Relaxed structures: Fm-3m Co(100) on Fd-3m ZrMo2(100)

5 cells of Co(100) on 1 of ZrMo2(100), with [031] along [011]; the film is strained by −3.1% and −3.1% in the plane and +3.4% along its normal. The learned potential PET-MAD placed the film on the substrate, for up to three pairs of terminations. DFT then relaxed up to 6 Å on each side of the interface, with the rest of the substrate held and the rest of the film rigid, and the same atoms of each slab alone.

The interface (Co35Mo14Zr7), relaxed in r2SCAN+rVV10:
56
Lattice="5.3648 0 0 0 5.3648 0 0 0 38.4" pbc="T T F"
Mo 2.683 1.156 7.068
Mo 2.69 4.184 7.07
Zr 0.006 0.001 7.889
Mo 1.35 2.686 8.761
Mo 4.032 2.683 8.762
Zr 2.689 0.001 9.762
Mo 0.004 1.341 10.645
Mo 0.004 4.02 10.65
Zr 2.685 2.683 11.607
Mo 1.341 0 12.557
Mo 4.024 0 12.557
Zr 0 2.682 13.505
Mo 2.681 1.337 14.416
Mo 2.682 4.031 14.417
Zr 5.363 0.002 15.399
Mo 1.307 2.692 16.258
Mo 4.054 2.679 16.259
Zr 2.68 0.004 17.228
Mo 0.046 1.312 18.324
Mo 5.312 4.063 18.324
Zr 2.679 2.689 18.69
Co 5.364 0.009 20.542
Co 2.094 1.001 20.509
Co 3.269 4.381 20.507
Co 4.339 2.134 20.568
Co 1.024 3.249 20.569
Co 2.681 2.692 22.271
Co 3.748 0.555 22.351
Co 0.54 1.606 22.362
Co 4.822 3.777 22.362
Co 1.615 4.828 22.352
Co 5.364 0.009 24.147
Co 2.148 1.087 24.14
Co 4.284 2.157 24.131
Co 1.079 3.227 24.131
Co 3.215 4.296 24.14
Co 3.754 0.546 25.952
Co 0.535 1.619 25.952
Co 2.681 2.692 25.952
Co 4.827 3.765 25.952
Co 1.608 4.838 25.952
Co 5.364 0.009 27.763
Co 2.145 1.082 27.763
Co 4.291 2.155 27.763
Co 1.072 3.228 27.763
Co 3.218 4.301 27.763
Co 3.754 0.546 29.575
Co 0.535 1.619 29.575
Co 2.681 2.692 29.575
Co 4.827 3.765 29.575
Co 1.608 4.838 29.575
Co 5.364 0.009 31.386
Co 2.145 1.082 31.386
Co 4.291 2.155 31.386
Co 1.072 3.228 31.386
Co 3.218 4.301 31.386

The strained slab of Fm-3m Co(100) alone (Co35), relaxed in r2SCAN+rVV10:
35
Lattice="5.3648 0 0 0 5.3648 0 0 0 24" pbc="T T F"
Co 5.363 0.009 6.599
Co 2.144 1.082 6.599
Co 4.29 2.155 6.599
Co 1.071 3.228 6.599
Co 3.217 4.301 6.599
Co 3.754 0.546 8.36
Co 0.535 1.619 8.36
Co 2.681 2.692 8.36
Co 4.827 3.765 8.36
Co 1.608 4.838 8.36
Co 5.363 0.009 10.187
Co 2.144 1.082 10.187
Co 4.29 2.155 10.187
Co 1.072 3.228 10.187
Co 3.217 4.301 10.187
Co 3.754 0.546 12
Co 0.535 1.619 12
Co 2.681 2.692 12
Co 4.827 3.765 12
Co 1.608 4.838 12
Co 5.363 0.009 13.811
Co 2.144 1.082 13.811
Co 4.29 2.155 13.811
Co 1.072 3.228 13.811
Co 3.217 4.301 13.811
Co 3.754 0.546 15.622
Co 0.535 1.619 15.622
Co 2.681 2.692 15.622
Co 4.827 3.765 15.622
Co 1.608 4.838 15.622
Co 5.363 0.009 17.434
Co 2.144 1.082 17.434
Co 4.29 2.155 17.434
Co 1.072 3.228 17.434
Co 3.217 4.301 17.434

The interface (Co35Mo14Zr7), relaxed in r2SCAN+rVV10:
56
Lattice="5.3648 0 0 0 5.3648 0 0 0 38.4" pbc="T T F"
Zr 0.044 2.687 6.912
Mo 2.69 1.247 7.679
Mo 2.701 4.118 7.679
Zr 0.014 0 8.563
Mo 1.35 2.682 9.495
Mo 4.031 2.682 9.484
Zr 2.687 0 10.424
Mo 0.001 1.332 11.354
Mo 0.001 4.025 11.353
Zr 2.682 2.682 12.304
Mo 1.341 0 13.252
Mo 4.024 0 13.252
Zr 5.364 2.683 14.171
Mo 2.679 1.338 15.142
Mo 2.683 4.031 15.142
Zr 5.362 0.002 16.046
Mo 1.363 2.693 17.007
Mo 3.995 2.678 17.007
Zr 2.679 0.004 18.09
Mo 5.288 1.312 18.757
Mo 0.071 4.062 18.756
Co 3.217 1.666 20.494
Co 2.142 3.716 20.496
Co 1.136 0.49 20.689
Co 4.223 4.891 20.689
Co 5.362 2.69 20.818
Co 1.635 2.148 22.444
Co 3.725 3.234 22.443
Co 2.68 0.009 22.469
Co 4.813 1.077 22.467
Co 0.546 4.305 22.467
Co 5.362 2.691 24.248
Co 1.071 0.552 24.261
Co 3.22 1.619 24.276
Co 2.14 3.764 24.276
Co 4.288 4.83 24.261
Co 2.68 0.009 26.079
Co 4.826 1.082 26.079
Co 1.607 2.155 26.079
Co 3.753 3.228 26.079
Co 0.534 4.301 26.079
Co 1.07 0.545 27.89
Co 3.216 1.618 27.89
Co 5.362 2.691 27.89
Co 2.143 3.764 27.89
Co 4.289 4.837 27.89
Co 2.68 0.009 29.702
Co 4.826 1.082 29.702
Co 1.607 2.155 29.702
Co 3.753 3.228 29.702
Co 0.534 4.301 29.702
Co 1.07 0.545 31.513
Co 3.216 1.618 31.513
Co 5.362 2.691 31.513
Co 2.143 3.764 31.513
Co 4.289 4.837 31.513
